Relaxed crystal structures

Mo3Al4Si2 (C2), relaxed in r2SCAN:
{"group": "C2", "cell": {"a": 4.816, "b": 8.245, "c": 13.389, "beta": 100.64}, "sites": [["Mo", "2a", 0, 0, 0], ["Mo", "2b", 0, 0.7446, 0.5], ["Mo", "4c", 0.1653, 0.4968, 0.3381], ["Mo", "4c", 0.1671, 0.2471, 0.8331], ["Al", "2a", 0, 0.3334, 0], ["Al", "2a", 0, 0.6632, 0], ["Al", "4c", 0.1652, 0.1599, 0.3319], ["Al", "4c", 0.1664, 0.9114, 0.8319], ["Al", "4c", 0.168, 0.831, 0.3351], ["Si", "2b", 0, 0.0841, 0.5], ["Si", "2b", 0, 0.4077, 0.5], ["Si", "4c", 0.1635, 0.5801, 0.8328]]}
